Relaxed structures from a DFT study of Si substituting for Co at the asymmetric 61.9° grain boundary (1 -5 5)/(-7 -1 1) (Σ17) in fluorite CoSi2

They can include metastable forms and reference structures, such as a clean host or a free molecule. Learned potentials proposed many of the starting structures, and made any amorphous part.

A form of the boundary (Co62Si172), relaxed in r2SCAN:
234
Lattice="7.5173 0 0.0048 1.8793 13.4211 0.003 -3.7415 10.0038 31.6771" pbc="T T T"
Si 3.766 1.284 0.18
Si 7.511 1.289 0.179
Co 1.883 2.611 0.379
Co 5.634 2.627 0.409
Si 3.756 3.971 0.575
Si 7.516 3.955 0.589
Si 3.735 6.585 0.91
Si 7.541 6.59 0.919
Co 1.882 7.913 1.065
Co 5.635 7.898 1.101
Si 3.745 9.214 1.272
Si 7.53 9.216 1.28
Si 3.756 11.76 1.701
Si 7.519 11.785 1.719
Co 1.895 13.12 1.903
Co 5.618 13.124 1.92
Si 5.637 1.043 2.079
Si 1.874 1.079 2.069
Si 1.881 3.704 2.361
Si 5.636 3.716 2.405
Co 3.717 5.062 2.68
Co 7.552 5.06 2.681
Si 5.632 6.312 2.669
Si 1.876 6.39 2.782
Si 1.873 8.84 3.145
Si 5.644 8.939 3.058
Co 3.756 10.044 3.462
Co 7.52 10.068 3.46
Si 1.885 11.468 3.537
Si 5.632 11.471 3.544
Si 1.839 14.283 3.858
Si 5.68 14.297 3.872
Co 5.641 2.238 4.222
Si 0.028 3.429 4.192
Si 3.74 3.44 4.202
Si 4.131 6.197 4.61
Si 7.133 6.203 4.603
Si 3.768 8.562 5.217
Si 7.512 8.556 5.197
Si 3.757 11.4 5.316
Si 7.525 11.419 5.299
Co 1.914 12.729 5.405
Co 5.612 12.721 5.41
Si 1.884 2.954 5.497
Si 7.52 13.902 5.714
Si 3.764 13.993 5.777
Si 5.637 5.158 6.127
Si 5.644 2.865 6.578
Si 1.868 8.496 6.793
Si 5.663 8.728 6.828
Si 3.766 10.358 7.429
Si 7.518 10.53 7.479
Si 1.883 3.811 7.61
Si 1.847 12.271 7.658
Si 5.675 12.313 7.666
Si 1.88 6.279 7.803
Si 5.638 6.641 7.856
Si 7.535 13.869 8.139
Si 3.776 14.157 8.17
Si 1.795 16.005 8.283
Si 5.736 16.015 8.28
Co 1.89 10.077 8.595
Co 5.629 10.204 8.661
Si 0.003 6.445 9.266
Si 3.759 6.451 9.272
Co 1.907 13.946 9.356
Co 5.647 13.972 9.366
Si 1.891 8.236 9.837
Si 5.646 8.326 9.882
Si -0.118 4.228 10.009
Si 3.833 4.233 10.015
Si 0.017 10.016 10.037
Si 3.751 10.014 10.043
Si 1.898 11.806 10.347
Si 5.645 11.835 10.373
Si 3.776 13.653 10.742
Si 7.531 13.668 10.754
Co 0.009 7.883 10.992
Co 3.769 7.881 11.003
Si 1.906 15.334 11.163
Si 5.648 15.347 11.173
Si 1.871 3.946 11.475
Si 5.628 4.001 11.604
Co 0.02 11.59 11.657
Co 3.764 11.584 11.667
Si -0.007 5.911 12.07
Si 3.795 5.909 12.077
Si 1.888 7.686 12.352
Si 5.648 7.698 12.375
Co 3.774 15.283 12.407
Co 7.536 15.306 12.402
Si 0.017 9.516 12.68
Si 3.771 9.514 12.687
Si 1.89 11.33 13
Si 5.652 11.335 12.991
Co 1.892 5.501 13.168
Co 5.654 5.554 13.259
Si 0.02 13.166 13.368
Si 3.774 13.161 13.378
Si 1.897 14.996 13.769
Si 5.651 14.996 13.771
Co 1.893 9.241 13.986
Co 5.654 9.261 13.995
Si 3.78 16.82 14.142
Si 7.54 16.834 14.168
Si 0.026 5.267 14.567
Si 3.759 5.268 14.569
Co 1.895 12.896 14.678
Co 5.657 12.897 14.674
Si 1.897 7.117 14.909
Si 5.657 7.146 14.945
Si 0.015 8.978 15.298
Si 3.771 8.979 15.299
Co 1.91 16.568 15.448
Co 5.649 16.569 15.449
Si 1.899 10.809 15.678
Si 5.66 10.818 15.688
Si 0.015 12.611 15.989
Si 3.776 12.62 15.998
Co 0.026 6.861 16.227
Co 3.765 6.861 16.228
Si 1.904 14.45 16.377
Si 5.66 14.451 16.379
Si 0.019 16.284 16.731
Si 3.779 16.312 16.767
Co 0.019 10.533 17.002
Co 3.781 10.534 16.998
Si 1.916 18.161 17.107
Si 5.649 18.162 17.109
Si -1.865 6.595 17.508
Si 1.896 6.609 17.534
Co 0.022 14.168 17.681
Co 3.782 14.188 17.69
Si 0.025 8.433 17.906
Si 3.779 8.433 17.907
Si 1.901 10.268 18.298
Si 5.656 10.263 18.308
Co 0.021 17.876 18.417
Co 3.783 17.928 18.508
Si 0.024 12.094 18.685
Si 3.785 12.099 18.676
Si 1.904 13.915 18.989
Si 5.658 13.913 18.996
Co -1.861 8.123 19.274
Co 1.901 8.146 19.27
Si 0.027 15.731 19.301
Si 3.787 15.743 19.324
Si 1.88 17.52 19.6
Si 5.682 17.518 19.606
Co 1.911 11.845 20.01
Co 5.655 11.84 20.019
Si 0.047 19.429 20.073
Si 3.805 19.484 20.201
Si 0.028 8.082 20.503
Si 3.769 8.095 20.514
Co 1.906 15.548 20.674
Co 5.666 15.546 20.685
Si -1.856 9.761 20.922
Si 1.9 9.776 20.935
Si 0.03 11.594 21.304
Si 3.778 11.623 21.329
Si 1.924 13.415 21.634
Si 5.658 13.413 21.639
Si 1.843 19.197 21.661
Si 5.793 19.202 21.667
Si 0.029 15.103 21.794
Si 3.784 15.193 21.839
Co 0.028 9.457 22.311
Co 3.769 9.483 22.32
Si 1.917 16.978 22.404
Si 5.672 16.984 22.411
Co 0.046 13.225 23.016
Co 3.785 13.352 23.082
Si -0.061 7.414 23.397
Si 3.88 7.425 23.393
Si 1.899 9.272 23.507
Si -1.859 9.56 23.537
Si 0.037 16.788 23.82
Si 3.795 17.151 23.873
Si 0.001 11.117 24.011
Si 3.828 11.159 24.018
Si 3.793 19.618 24.066
Si -1.842 12.9 24.197
Si 1.909 13.072 24.247
Si 0.012 14.701 24.848
Si 3.808 14.933 24.884
Si 0.031 20.564 25.098
Si 0.039 18.271 25.55
Si 1.912 9.437 25.9
Si -1.844 9.527 25.962
Si 3.791 20.476 26.179
Co 0.063 10.708 26.267
Co 3.761 10.7 26.271
Si -1.85 12.01 26.378
Si 1.918 12.029 26.36
Si -1.836 14.874 26.48
Si 1.908 14.868 26.459
Si -1.458 17.227 27.073
Si 1.544 17.232 27.066
Si 1.935 19.989 27.474
Si 5.647 20 27.484
Co 0.035 21.192 27.455
Si -0.005 9.132 27.805
Si 3.837 9.146 27.818
Si 0.043 11.958 28.133
Si 3.79 11.962 28.139
Co -1.845 13.361 28.217
Co 1.92 13.385 28.214
Si 3.802 14.589 28.532
Si 0.031 14.491 28.619
Si 3.8 17.039 28.894
Si 0.043 17.118 29.007
Co -1.876 18.369 28.995
Co 1.958 18.367 28.997
Si 0.039 19.714 29.272
Si 3.795 19.725 29.315
Si 0.038 22.386 29.597
Si 3.802 22.35 29.608
Co 0.057 10.306 29.756
Co 3.781 10.309 29.773
Si -1.844 11.644 29.957
Si 1.919 11.669 29.976
Si -1.855 14.214 30.396
Si 1.93 14.216 30.404
Co 0.04 15.532 30.575
Co 3.793 15.516 30.611
Si -1.866 16.84 30.757
Si 1.941 16.845 30.767
Si -1.841 19.474 31.087
Si 1.92 19.459 31.101
Co 0.041 20.803 31.267
Co 3.793 20.818 31.297
Si -1.836 22.141 31.497
Si 1.909 22.145 31.497

A form of the boundary (Co62Si172), relaxed in r2SCAN:
234
Lattice="7.5173 0 0.0052 1.8793 13.4211 0.01 -3.7315 10.6632 31.2664" pbc="T T T"
Si 3.758 1.301 0.157
Si 7.515 1.302 0.157
Co 1.88 2.621 0.427
Co 5.636 2.625 0.423
Si 3.759 3.979 0.612
Si 7.517 3.972 0.62
Si 3.757 6.58 0.953
Si 7.519 6.574 0.963
Co 1.88 7.899 1.028
Co 5.64 7.884 1.045
Si 3.764 9.181 1.248
Si 7.516 9.185 1.246
Si 7.519 11.742 1.684
Si 3.761 11.752 1.678
Co 1.866 13.13 1.944
Co 5.657 13.13 1.95
Si 1.882 1.013 1.981
Si 5.641 1.021 1.99
Si 1.879 3.779 2.351
Si 5.637 3.858 2.351
Si 1.879 6.407 2.738
Co 3.73 5.084 2.782
Co 7.544 5.085 2.793
Si 5.638 6.379 2.772
Si 1.883 8.833 3.099
Si 5.644 8.818 3.117
Co 3.764 10.05 3.374
Co 7.523 10.054 3.388
Si 1.888 11.385 3.47
Si 5.64 11.382 3.471
Si 1.978 14.502 3.77
Si 5.547 14.503 3.775
Si 5.644 2.497 4.234
Si 0.583 3.344 4.373
Si 3.186 3.347 4.373
Si 0.086 6.186 4.82
Si 3.695 6.186 4.813
Si 3.75 8.619 5.144
Si 3.766 11.523 5.117
Si 7.524 11.51 5.13
Si 7.523 8.616 5.16
Co 1.894 12.863 5.172
Co 5.638 12.864 5.176
Si 3.765 14.058 5.622
Si 7.525 13.898 5.738
Si 5.648 5.514 5.963
Si 1.892 5.188 6.095
Co 1.885 2.934 6.304
Si 5.643 3.266 6.545
Si 1.899 8.918 6.767
Si 5.625 8.955 6.775
Si 7.531 10.65 7.267
Si 3.776 10.767 7.294
Si 2.028 12.728 7.479
Si 5.51 12.738 7.482
Si 0.129 2.952 7.821
Si 3.641 2.956 7.823
Si 1.886 6.79 7.76
Si 5.64 6.847 7.809
Si 3.771 14.61 7.963
Si 7.531 14.567 8.03
Co 1.894 10.573 8.458
Co 5.657 10.606 8.474
Si 0.019 6.75 9.174
Si 3.753 6.744 9.184
Co 1.894 14.354 9.169
Co 5.649 14.364 9.175
Si -0.014 4.445 9.678
Si 3.738 4.441 9.685
Si 1.9 8.691 9.66
Si 5.657 8.716 9.669
Si 0.019 10.428 9.863
Si 3.773 10.415 9.876
Si 1.895 12.231 10.174
Si 5.659 12.24 10.183
Si 3.773 14.038 10.565
Si 7.531 14.03 10.569
Co 0.02 8.278 10.786
Co 3.779 8.272 10.794
Si 1.898 15.7 11.025
Si 5.657 15.705 11.031
Si 5.635 4.234 11.244
Si 1.874 4.246 11.262
Co 0.019 11.966 11.489
Co 3.775 11.966 11.489
Si 0.023 6.263 11.791
Si 3.777 6.262 11.798
Si 1.898 8.04 12.147
Si 5.657 8.036 12.149
Co 3.777 15.628 12.264
Co 7.537 15.623 12.263
Si 0.023 9.879 12.485
Si 3.781 9.879 12.489
Si 1.898 11.684 12.808
Si 5.654 11.683 12.813
Co 1.9 5.837 12.917
Co 5.659 5.825 12.903
Si 0.023 13.513 13.214
Si 3.781 13.514 13.213
Si 1.897 15.344 13.61
Si 5.655 15.346 13.614
Co 1.901 9.583 13.78
Co 5.66 9.579 13.783
Si 3.783 17.18 13.976
Si 7.542 17.176 13.975
Si 0.018 5.592 14.318
Si 3.779 5.593 14.322
Co 1.902 13.238 14.5
Co 5.659 13.238 14.504
Si 1.905 7.444 14.678
Si 5.664 7.44 14.678
Si 0.021 9.304 15.077
Si 3.78 9.304 15.082
Co 1.902 16.933 15.287
Co 5.663 16.934 15.291
Si 1.906 11.148 15.461
Si 5.666 11.146 15.464
Si 0.02 12.958 15.802
Si 3.78 12.956 15.806
Co 0.023 7.171 15.976
Co 3.785 7.172 15.98
Si 1.907 14.801 16.185
Si 5.666 14.801 16.19
Si 0.022 16.665 16.589
Si 3.782 16.66 16.589
Co 0.028 10.866 16.763
Co 3.785 10.866 16.767
Si 1.908 18.512 16.945
Si 5.669 18.513 16.949
Si -1.856 6.929 17.292
Si 1.903 6.924 17.291
Co 0.027 14.526 17.484
Co 3.786 14.522 17.487
Si 0.032 8.759 17.653
Si 3.79 8.76 17.657
Si 1.906 10.591 18.054
Si 5.664 10.592 18.053
Co 0.028 18.28 18.364
Co 3.787 18.268 18.35
Si 0.033 12.421 18.454
Si 3.789 12.42 18.458
Si 1.906 14.226 18.778
Si 5.664 14.226 18.782
Co -1.85 8.482 19.004
Co 1.91 8.477 19.003
Si 0.03 16.069 19.117
Si 3.789 16.064 19.12
Si 1.91 17.842 19.469
Si 5.664 17.841 19.476
Co 1.912 12.139 19.778
Co 5.668 12.139 19.778
Si 0.052 19.871 20.023
Si 3.813 19.859 20.005
Si 0.029 8.4 20.235
Si 3.788 8.405 20.242
Co 1.908 15.833 20.473
Co 5.667 15.827 20.481
Si -1.844 10.074 20.698
Si 1.913 10.067 20.702
Si 0.028 11.864 21.083
Si 3.792 11.874 21.093
Si 1.914 13.69 21.39
Si 5.668 13.676 21.404
Si 0.029 15.389 21.597
Si 3.787 15.414 21.607
Si 1.949 19.663 21.582
Si 5.701 19.66 21.589
Co 0.038 9.741 22.092
Co 3.792 9.751 22.098
Si 1.933 17.361 22.083
Si 5.668 17.355 22.093
Co 0.03 13.498 22.793
Co 3.793 13.532 22.809
Si -1.844 9.538 23.237
Si 1.916 9.495 23.304
Si 2.045 21.148 23.444
Si 5.558 21.153 23.446
Si 0.047 17.257 23.458
Si 3.801 17.315 23.507
Si 0.176 11.367 23.785
Si 3.659 11.377 23.788
Si 1.91 13.338 23.973
Si -1.844 13.455 24
Si 0.062 15.149 24.492
Si 3.787 15.187 24.5
Si 0.043 20.838 24.722
Co 3.801 21.171 24.962
Si 3.795 18.917 25.171
Si 0.039 18.59 25.304
Si -1.838 10.207 25.529
Si 1.921 10.047 25.645
Co 0.049 11.24 26.091
Co 3.793 11.241 26.095
Si -1.837 12.595 26.137
Si 1.921 12.582 26.15
Si -1.837 15.489 26.107
Si 1.937 15.486 26.123
Si 5.6 17.919 26.447
Si 1.992 17.919 26.454
Si 2.501 20.758 26.894
Si 5.104 20.76 26.894
Si 0.042 21.608 27.032
Si 0.14 9.601 27.492
Si 3.709 9.602 27.496
Si 0.047 12.723 27.796
Si 3.799 12.72 27.797
Co -1.836 14.05 27.879
Co 1.923 14.055 27.892
Si 0.043 15.287 28.15
Si 3.804 15.272 28.167
Si 0.049 17.725 28.495
Si 3.808 17.697 28.529
Co -1.857 19.02 28.473
Co 1.957 19.02 28.485
Si 0.049 20.247 28.916
Si 3.807 20.326 28.916
Co 0.03 10.975 29.317
Co 3.821 10.975 29.323
Si 0.046 23.083 29.277
Si 3.804 23.092 29.286
Si -1.832 12.363 29.583
Si 1.925 12.353 29.589
Si -1.829 14.92 30.021
Si 1.923 14.924 30.019
Co 0.047 16.22 30.222
Co 3.807 16.205 30.239
Si -1.833 17.531 30.304
Si 1.929 17.525 30.314
Si -1.83 20.132 30.647
Si 1.928 20.126 30.655
Co 0.051 21.479 30.844
Co 3.806 21.484 30.84
Si -1.828 22.802 31.11
Si 1.929 22.804 31.11

A form of the boundary (Co62Si172), relaxed in r2SCAN:
234
Lattice="7.5173 0 0.0042 1.8793 13.4211 0.0151 -3.7333 10.0794 31.3772" pbc="T T T"
Si 3.758 1.303 0.206
Si 7.518 1.276 0.196
Co 1.875 2.627 0.415
Co 5.643 2.626 0.412
Si 3.76 3.957 0.627
Si 7.518 3.967 0.622
Si 3.764 6.598 0.926
Si 7.512 6.611 0.924
Co 1.884 7.908 1.037
Co 5.635 7.931 1.042
Si 3.753 9.208 1.268
Si 7.528 9.206 1.266
Si 3.763 11.761 1.675
Si 7.516 11.761 1.672
Co 5.64 13.104 1.896
Co 1.881 13.095 1.961
Si 1.885 1.052 2.064
Si 5.637 1.053 2.064
Si 1.871 3.747 2.412
Si 5.649 3.746 2.411
Co 3.763 5.122 2.729
Co 7.515 5.142 2.712
Si 1.884 6.385 2.731
Si 5.637 6.401 2.733
Si 1.883 8.786 3.141
Si 5.637 8.82 3.132
Si 5.642 11.412 3.431
Co 3.745 10.025 3.46
Co 7.536 10.027 3.456
Si 1.883 11.377 3.457
Si 5.64 14.319 3.829
Si 1.881 14.346 3.864
Si 3.761 3.421 4.141
Co 1.867 2.24 4.2
Co 5.654 2.236 4.201
Si 0.001 3.463 4.16
Si 3.776 6.106 4.816
Si 7.534 6.084 4.805
Si 7.519 8.533 5.242
Si 3.89 11.305 5.246
Si 7.391 11.313 5.248
Si 3.756 8.525 5.263
Co 5.64 12.674 5.324
Si 1.881 12.641 5.607
Si 3.903 13.99 5.68
Si 7.379 13.985 5.686
Si 1.902 5.417 6.109
Si 5.651 5.419 6.108
Si 1.857 3.084 6.391
Si 5.677 3.084 6.389
Si 1.854 8.66 6.949
Si 5.668 8.669 6.927
Si 7.549 10.528 7.442
Si 3.745 10.651 7.477
Si 5.61 12.398 7.622
Si 3.762 2.644 7.902
Si 1.926 12.387 7.918
Si 0.016 2.791 8.051
Si 3.755 14.161 8.06
Si 7.553 14.241 8.062
Si 1.615 6.439 8.154
Si 5.909 6.44 8.153
Co 1.891 10.274 8.631
Co 5.646 10.302 8.584
Si 3.764 6.45 9.209
Co 5.659 14.09 9.237
Si -0.004 4.916 9.347
Co 1.892 14.194 9.288
Si 3.764 4.144 9.739
Si 1.855 8.309 9.698
Si 5.693 8.326 9.677
Si -0.003 10.081 9.987
Si 3.785 10.075 9.993
Si 5.657 11.944 10.279
Si 1.893 11.933 10.36
Si 3.779 13.764 10.673
Si 7.53 13.766 10.67
Co 0.01 8.003 10.908
Co 3.779 7.964 10.856
Si 5.657 15.452 11.113
Si 1.899 15.558 11.079
Si 1.865 3.976 11.268
Si 5.675 3.981 11.266
Co 0.011 11.69 11.586
Co 3.781 11.683 11.584
Si 0.017 5.895 11.682
Si 3.778 5.94 11.82
Si 1.887 7.717 12.184
Si 5.658 7.718 12.189
Co 3.772 15.355 12.34
Co 7.543 15.361 12.338
Si 0.018 9.57 12.543
Si 3.781 9.562 12.539
Co 1.896 5.515 12.948
Si 1.897 11.376 12.904
Si 5.652 11.384 12.897
Co 5.659 5.515 12.951
Si 0.024 13.248 13.29
Si 3.776 13.244 13.293
Si 1.897 15.069 13.673
Si 5.656 15.073 13.683
Co 1.901 9.272 13.835
Co 5.656 9.274 13.842
Si 3.777 16.9 14.056
Si 7.542 16.9 14.058
Si 0.019 5.306 14.335
Si 3.777 5.303 14.359
Co 1.899 12.958 14.575
Co 5.659 12.968 14.574
Si 1.897 7.125 14.707
Si 5.664 7.125 14.711
Si 0.019 9.001 15.122
Si 3.778 9.006 15.132
Co 1.901 16.657 15.365
Co 5.659 16.659 15.361
Si 1.902 10.854 15.504
Si 5.664 10.857 15.503
Si 0.017 12.676 15.877
Si 3.779 12.68 15.876
Co 0.022 6.874 16.019
Co 3.78 6.876 16.015
Si 1.903 14.527 16.247
Si 5.662 14.532 16.258
Si 0.017 16.408 16.669
Si 3.784 16.408 16.673
Co 0.022 10.565 16.806
Co 3.782 10.576 16.805
Si 1.904 18.231 17.021
Si 5.662 18.227 17.045
Si -1.862 6.633 17.322
Si 1.904 6.634 17.324
Co 0.025 14.259 17.538
Co 3.78 14.261 17.545
Si 0.025 8.46 17.697
Si 3.784 8.464 17.707
Si 1.905 10.289 18.086
Si 5.657 10.285 18.09
Co 0.022 18.018 18.429
Co 3.785 18.018 18.432
Si 0.029 12.149 18.483
Si 3.784 12.157 18.476
Si 1.9 13.971 18.84
Si 5.663 13.963 18.836
Co -1.862 8.173 19.042
Co 1.909 8.178 19.039
Si 0.023 15.815 19.191
Si 3.794 15.816 19.196
Si 1.903 17.593 19.559
Si 5.664 17.638 19.697
Co 5.67 11.844 19.794
Co 1.9 11.851 19.796
Si 0.006 19.553 20.113
Si 3.816 19.557 20.111
Si 3.782 7.975 20.3
Si 0.024 8.082 20.266
Co 5.671 15.531 20.471
Co 1.902 15.57 20.523
Si -1.849 9.767 20.709
Si 1.902 9.77 20.707
Si 3.788 11.601 21.019
Si 0.024 11.589 21.101
Si 1.896 13.458 21.387
Si 5.684 13.452 21.392
Si 1.917 19.389 21.641
Si -0.012 15.207 21.703
Si 3.826 15.225 21.682
Si 5.685 18.617 22.033
Co 3.789 9.339 22.092
Co 0.022 9.443 22.142
Si 1.917 17.084 22.17
Co 3.79 13.259 22.748
Co 0.035 13.231 22.796
Si -0.228 17.093 23.226
Si 4.066 17.094 23.225
Si -1.872 9.292 23.318
Si 1.926 9.372 23.319
Si 5.665 20.742 23.328
Si 3.755 11.146 23.461
Si 1.919 20.889 23.477
Si 0.071 11.135 23.757
Si 1.936 12.882 23.903
Si -1.868 13.006 23.938
Si 3.827 14.873 24.43
Si 0.013 14.864 24.452
Si 0.004 20.45 24.99
Si 3.824 20.449 24.989
Si 0.03 18.114 25.272
Si 3.779 18.116 25.271
Si -1.698 9.548 25.694
Si 1.777 9.543 25.699
Si 3.8 10.892 25.773
Co 0.041 10.859 26.055
Si -1.71 12.22 26.132
Si 1.791 12.229 26.134
Si -1.838 15 26.138
Si 1.925 15.009 26.117
Si -1.854 17.449 26.574
Si 1.905 17.427 26.563
Si 1.92 20.112 27.239
Si 5.68 20.07 27.219
Co 0.027 21.297 27.179
Co 3.814 21.294 27.179
Si 3.8 9.188 27.515
Si 0.041 9.215 27.55
Si 0.039 12.121 27.949
Si 3.798 12.156 27.923
Co -1.855 13.506 27.924
Co 1.936 13.508 27.919
Si 0.044 14.713 28.247
Si 3.798 14.748 28.238
Si 0.044 17.132 28.647
Si 3.797 17.148 28.649
Co -1.834 18.391 28.668
Co 1.918 18.411 28.65
Si 0.032 19.788 28.968
Si 3.81 19.787 28.967
Si 0.044 22.481 29.316
Si 3.796 22.481 29.315
Co 3.8 10.438 29.419
Co 0.041 10.43 29.483
Si -1.835 11.773 29.708
Si 1.918 11.772 29.705
Si -1.847 14.327 30.113
Si 1.928 14.326 30.112
Co 0.046 15.602 30.338
Co 3.797 15.626 30.342
Si -1.831 16.923 30.455
Si 1.917 16.936 30.454
Si -1.837 19.566 30.757
Si 1.921 19.576 30.753
Co 0.038 20.907 30.967
Co 3.806 20.906 30.965
Si 1.923 22.231 31.174
Si -1.837 22.257 31.183

A form of the boundary (Co62Si172), relaxed in r2SCAN:
234
Lattice="7.5173 0 0.0033 1.8793 13.4211 0.0143 -3.7413 10.0945 31.3778" pbc="T T T"
Si 3.759 1.275 0.194
Si 7.518 1.305 0.208
Co 1.888 2.626 0.416
Co 5.631 2.629 0.414
Si 3.759 3.969 0.63
Si 7.519 3.956 0.622
Si 3.753 6.609 0.933
Si 7.521 6.6 0.919
Co 1.876 7.931 1.047
Co 5.642 7.907 1.029
Si 3.77 9.204 1.267
Si 7.51 9.208 1.265
Si 3.758 11.76 1.673
Si 7.521 11.762 1.672
Co 1.882 13.104 1.89
Co 5.639 13.097 1.967
Si 1.878 1.053 2.067
Si 5.644 1.053 2.064
Si 1.891 3.747 2.413
Si 5.629 3.747 2.414
Co 3.757 5.145 2.735
Co 7.522 5.121 2.709
Si 1.876 6.4 2.734
Si 5.644 6.389 2.731
Si 1.881 8.821 3.135
Si 5.639 8.785 3.135
Si 1.884 11.413 3.43
Co 3.777 10.021 3.46
Co 7.503 10.031 3.452
Si 5.64 11.378 3.458
Si 1.883 14.316 3.824
Si 5.639 14.351 3.868
Si 0.002 3.432 4.135
Co 1.892 2.242 4.205
Co 5.632 2.237 4.201
Si 3.764 3.456 4.173
Si 3.759 6.106 4.827
Si 7.522 6.09 4.798
Si 7.518 8.536 5.24
Si 3.634 11.304 5.244
Si 7.648 11.315 5.244
Si 3.767 8.528 5.268
Co 1.885 12.673 5.321
Si 5.642 12.65 5.607
Si 3.614 13.992 5.685
Si 7.673 13.987 5.689
Si 1.875 5.428 6.112
Si 5.649 5.418 6.107
Si 1.869 3.093 6.393
Si 5.655 3.085 6.389
Si 1.855 8.681 6.933
Si 5.671 8.658 6.944
Si 7.502 10.538 7.439
Si 3.784 10.658 7.476
Si 1.925 12.426 7.627
Si 3.754 2.658 7.92
Si 5.608 12.367 7.912
Si 0.013 2.788 8.037
Si 3.784 14.161 8.063
Si 7.512 14.25 8.064
Si 1.607 6.449 8.16
Si 5.908 6.438 8.154
Co 1.885 10.323 8.586
Co 5.641 10.264 8.628
Si 3.759 6.459 9.207
Co 1.885 14.167 9.241
Co 5.653 14.129 9.293
Si 0.005 4.909 9.356
Si 3.766 4.157 9.745
Si 1.852 8.341 9.672
Si 5.689 8.306 9.701
Si 0.017 10.087 9.987
Si 3.753 10.084 9.992
Si 1.888 11.964 10.276
Si 5.653 11.932 10.36
Si 3.751 13.773 10.675
Si 7.545 13.773 10.672
Co 0.019 8.007 10.907
Co 3.764 7.973 10.855
Si 1.892 15.55 11.049
Si 5.65 15.472 11.143
Si 1.861 3.983 11.264
Si 5.672 3.986 11.266
Co 0.021 11.695 11.586
Co 3.761 11.691 11.584
Si 0.012 5.904 11.687
Si 3.77 5.949 11.821
Si 1.884 7.723 12.186
Si 5.655 7.725 12.186
Co 3.753 15.364 12.339
Co 7.549 15.368 12.338
Si 0.018 9.576 12.543
Si 3.771 9.57 12.538
Co 1.89 5.518 12.949
Co 5.653 5.523 12.949
Si 1.892 11.385 12.896
Si 5.647 11.39 12.904
Si 0.022 13.255 13.289
Si 3.765 13.252 13.293
Si 1.891 15.076 13.678
Si 5.649 15.079 13.681
Co 1.896 9.277 13.84
Co 5.651 9.283 13.835
Si 3.768 16.906 14.058
Si 7.538 16.909 14.058
Si 0.012 5.314 14.338
Si 3.773 5.307 14.357
Co 1.892 12.964 14.58
Co 5.652 12.975 14.569
Si 1.89 7.13 14.707
Si 5.659 7.134 14.71
Si 0.012 9.01 15.122
Si 3.775 9.013 15.131
Co 1.894 16.666 15.369
Co 5.654 16.664 15.359
Si 1.894 10.86 15.503
Si 5.659 10.863 15.504
Si 0.01 12.684 15.877
Si 3.774 12.687 15.877
Co 0.015 6.884 16.021
Co 3.775 6.881 16.011
Si 1.894 14.535 16.249
Si 5.657 14.537 16.258
Si 0.01 16.413 16.671
Si 3.778 16.417 16.673
Co 0.017 10.573 16.811
Co 3.777 10.583 16.801
Si 1.896 18.24 17.023
Si 5.657 18.234 17.042
Si -1.869 6.638 17.323
Si 1.9 6.641 17.322
Co 0.018 14.264 17.545
Co 3.773 14.27 17.54
Si 0.02 8.468 17.699
Si 3.778 8.471 17.702
Si 1.904 10.295 18.087
Si 5.647 10.292 18.091
Co 0.016 18.024 18.431
Co 3.779 18.029 18.431
Si 0.022 12.157 18.476
Si 3.777 12.162 18.484
Si 1.898 13.977 18.843
Si 5.651 13.971 18.838
Co -1.88 8.18 19.042
Co 1.916 8.183 19.041
Si 0.013 15.822 19.194
Si 3.785 15.824 19.194
Si 1.899 17.598 19.56
Si 5.656 17.644 19.694
Co 1.908 11.856 19.797
Co 5.648 11.852 19.794
Si -0.003 19.561 20.114
Si 3.808 19.564 20.116
Si 0.019 8.075 20.238
Si 3.777 7.997 20.331
Co 5.65 15.54 20.473
Co 1.905 15.575 20.526
Si -1.876 9.774 20.708
Si 1.918 9.775 20.705
Si 0.016 11.615 21.02
Si 3.781 11.583 21.105
Si 1.916 13.463 21.388
Si 5.652 13.46 21.393
Si 1.903 19.39 21.635
Si -0.021 15.241 21.68
Si 3.817 15.206 21.708
Si 5.664 18.639 22.024
Co 0.016 9.418 22.087
Co 3.784 9.38 22.139
Si 1.91 17.088 22.173
Co 3.784 13.224 22.794
Co 0.028 13.283 22.752
Si -0.239 17.109 23.226
Si 4.062 17.098 23.22
Si -1.844 9.297 23.316
Si 1.885 9.386 23.317
Si 5.656 20.759 23.344
Si 0.061 11.18 23.469
Si 1.914 20.89 23.461
Si 3.744 11.121 23.753
Si 1.885 12.889 23.904
Si -1.833 13.009 23.941
Si -0.003 14.89 24.436
Si 3.814 14.866 24.448
Si 0.014 20.462 24.992
Si 3.8 20.454 24.988
Si 0.02 18.129 25.274
Si 3.794 18.119 25.268
Si -2.004 9.561 25.691
Si 2.055 9.555 25.695
Si 0.026 10.897 25.773
Co 3.784 10.874 26.059
Si -1.979 12.232 26.137
Si 2.035 12.243 26.137
Si -1.849 15.011 26.14
Si 1.902 15.02 26.112
Si 1.91 17.441 26.554
Si -1.853 17.457 26.583
Si 1.905 20.091 27.207
Si 5.667 20.115 27.245
Co 0.037 21.31 27.179
Co 3.776 21.306 27.175
Si 0.03 9.196 27.512
Si 3.786 9.232 27.556
Si 3.785 12.134 27.95
Si 0.029 12.169 27.922
Co -1.834 13.516 27.928
Co 1.892 13.526 27.92
Si 3.788 14.726 28.245
Si 0.03 14.762 28.245
Si 3.793 17.147 28.646
Si 0.025 17.159 28.649
Co 1.912 18.402 28.645
Co -1.853 18.426 28.671
Si 0.04 19.8 28.967
Si 3.778 19.8 28.967
Si 0.025 22.494 29.316
Si 3.791 22.494 29.314
Co 0.03 10.45 29.414
Co 3.787 10.444 29.49
Si -1.852 11.785 29.708
Si 1.911 11.787 29.707
Si -1.841 14.339 30.116
Si 1.899 14.343 30.113
Co 3.793 15.616 30.333
Co 0.027 15.641 30.351
Si 1.916 16.939 30.447
Si -1.852 16.947 30.462
Si -1.851 19.591 30.759
Si 1.91 19.578 30.75
Co 0.038 20.919 30.966
Co 3.781 20.921 30.964
Si -1.849 22.242 31.172
Si 1.91 22.272 31.186
